Relaxed structures: Im-3m Na(100) on R-3m AgInO2(01-12)

5 cells of Na(100) on 4 of AgInO2(01-12), with [012] along [4-1-3-1]; the film is strained by −0.5% and −1.0% in the plane and +1.5% along its normal. The learned potential PET-MAD placed the film on the substrate, for up to three pairs of terminations. DFT then relaxed up to 6 Å on each side of the interface, with the rest of the substrate held and the rest of the film rigid, and the same atoms of each slab alone.

The interface (Ag36In36Na30O72), relaxed in r2SCAN+rVV10:
174
Lattice="6.5509 6.5816 0 -6.5509 6.5816 0 0 0 48" pbc="T T F"
O -0.001 2.051 6.68
O -3.276 8.633 6.68
O -0.001 8.633 6.68
O 3.275 8.633 6.68
In -1.638 3.17 7.319
In 1.637 3.17 7.319
In -1.638 9.751 7.319
In 1.637 9.751 7.319
Ag 0.001 0.081 7.372
Ag -3.275 6.663 7.372
Ag 0.001 6.663 7.372
Ag 3.276 6.663 7.372
O -3.275 4.594 7.782
O 0 4.594 7.782
O 3.275 4.594 7.782
O 0 11.176 7.782
O -1.638 2.88 9.451
O 1.638 2.88 9.451
O -1.638 9.462 9.451
O 1.638 9.462 9.451
In -3.275 4.196 9.953
In 0 4.196 9.953
In 3.276 4.196 9.953
Ag -4.911 7.475 10.038
Ag -1.635 7.475 10.038
Ag 1.64 7.475 10.038
Ag 4.916 7.475 10.038
In 0 10.778 9.953
O -4.913 5.473 10.569
O -1.637 5.473 10.569
O 1.638 5.473 10.569
O 4.913 5.473 10.569
O -3.275 3.678 12.082
O 0 3.678 12.082
O 3.275 3.678 12.082
O 0 10.26 12.082
Ag 0 1.691 12.678
In -4.913 4.982 12.678
In -1.638 4.982 12.678
In 1.638 4.982 12.678
In 4.913 4.982 12.678
Ag -3.275 8.273 12.678
Ag 0 8.273 12.678
Ag 3.275 8.273 12.678
O -3.275 6.286 13.274
O 0 6.286 13.274
O 3.275 6.286 13.274
O 0 12.868 13.274
O -1.638 4.493 14.799
O 1.638 4.493 14.799
O -1.638 11.075 14.799
O 1.638 11.075 14.799
Ag -1.638 2.506 15.395
Ag 1.638 2.506 15.395
In -3.275 5.797 15.395
In 0 5.797 15.395
In 3.275 5.797 15.395
Ag -1.638 9.088 15.395
Ag 1.638 9.088 15.395
In 0 12.379 15.395
O -4.913 7.101 15.991
O -1.638 7.101 15.991
O 1.638 7.101 15.991
O 4.913 7.101 15.991
O -3.275 5.308 17.516
O 0 5.309 17.516
O 3.276 5.309 17.516
O 0 11.89 17.516
Ag -3.275 3.321 18.112
Ag 0 3.321 18.112
Ag 3.275 3.321 18.112
In -4.913 6.612 18.112
In -1.638 6.612 18.112
In 1.638 6.612 18.112
In 4.913 6.612 18.112
Ag 0 9.903 18.112
O 0 1.334 18.708
O -3.275 7.916 18.708
O 0 7.916 18.708
O 3.275 7.916 18.708
O -4.913 6.123 20.233
O -1.638 6.123 20.233
O 1.638 6.123 20.233
O 4.913 6.123 20.233
In 0 0.846 20.829
Ag -1.638 4.136 20.829
Ag 1.638 4.136 20.829
In -3.275 7.427 20.829
In 0 7.427 20.829
In 3.275 7.427 20.829
Ag -1.638 10.718 20.829
Ag 1.638 10.718 20.829
O -1.638 2.149 21.425
O 1.638 2.15 21.425
O -1.638 8.731 21.425
O 1.638 8.731 21.425
O 0 0.357 22.95
O -3.276 6.939 22.95
O 0 6.939 22.95
O 3.275 6.939 22.95
In -1.638 1.661 23.546
In 1.638 1.661 23.546
Ag -3.275 4.951 23.546
Ag 0 4.952 23.546
Ag 3.275 4.952 23.546
In -1.638 8.242 23.546
In 1.638 8.242 23.546
Ag 0 11.533 23.546
O 0 2.964 24.142
O -3.275 9.546 24.142
O 0 9.546 24.142
O 3.275 9.546 24.142
O -4.904 7.732 25.646
O 4.893 7.724 25.655
O -1.615 7.794 25.671
O 1.641 7.767 25.687
Ag -1.594 5.757 25.992
Ag 1.663 5.704 26.135
In 0.012 2.443 26.219
Ag 4.858 5.736 26.175
Ag -4.894 5.754 26.222
In -3.288 9.021 26.272
In 3.286 9.049 26.296
In 0.017 9.063 26.298
O -1.603 3.787 26.592
O -1.656 10.354 26.831
O 1.654 3.74 26.902
O 1.634 10.382 26.89
O -0.115 2.077 28.309
O -3.287 8.495 28.421
Ag 0.14 6.239 28.453
O 3.409 8.855 28.498
Ag 2.986 6.431 28.565
O 0.009 8.679 28.563
Ag -2.62 6.374 28.672
Ag 6.157 6.621 28.721
In -1.537 3.79 28.759
In -1.71 9.976 28.913
In 1.61 3.187 29.025
In 1.628 10.071 29.011
O -0.143 11.298 29.651
O 3.24 4.376 29.877
O 0.033 3.819 30.394
Na -0.109 8.038 30.743
Na 3.534 8.372 30.745
Na -5.013 5.888 30.828
O 2.632 10.472 30.8
Na 1.644 5.183 31.242
Na -1.872 4.979 31.389
Na 4.901 5.117 31.419
Na 0.034 2.439 32.165
Na -2.994 8.273 32.714
Na 2.028 10.239 32.924
Na 0.668 7.067 33.826
Na 3.967 7.697 34.608
Na -5.625 6.696 34.816
Na 2.047 4.05 35.026
Na -1.928 5.27 35.037
Na -0.802 9.809 34.968
Na -0.523 2.763 37.073
Na 4.717 5.396 37.073
Na 0.787 6.712 37.073
Na -3.144 8.029 37.073
Na 2.097 10.661 37.073
Na 2.088 4.069 39.182
Na -1.842 5.386 39.182
Na -5.773 6.702 39.182
Na 3.399 8.018 39.182
Na -0.532 9.335 39.182
Na -0.53 2.756 41.321
Na 4.711 5.389 41.321
Na 0.78 6.705 41.321
Na -3.15 8.021 41.321
Na 2.091 10.654 41.321

The strained slab of Im-3m Na(100) alone (Na30), relaxed in r2SCAN+rVV10:
30
Lattice="6.5509 6.5816 0 -6.5509 6.5816 0 0 0 24" pbc="T T F"
Na 2.135 4.136 6.683
Na -1.796 5.444 6.678
Na -5.723 6.776 6.679
Na 3.451 8.075 6.691
Na -0.468 9.4 6.679
Na -0.487 2.822 8.868
Na 4.757 5.446 8.87
Na 0.814 6.759 8.875
Na -3.103 8.085 8.861
Na 2.129 10.718 8.87
Na 2.136 4.13 10.966
Na -1.804 5.447 10.966
Na -5.726 6.771 10.966
Na 3.442 8.079 10.958
Na -0.489 9.396 10.967
Na -0.488 2.819 13.074
Na 4.752 5.452 13.074
Na 0.822 6.768 13.074
Na -3.109 8.085 13.074
Na 2.132 10.717 13.074
Na 2.124 4.125 15.182
Na -1.807 5.441 15.182
Na -5.737 6.758 15.182
Na 3.434 8.074 15.182
Na -0.497 9.39 15.182
Na -0.495 2.812 17.322
Na 4.746 5.445 17.322
Na 0.816 6.761 17.322
Na -3.115 8.077 17.322
Na 2.126 10.71 17.322
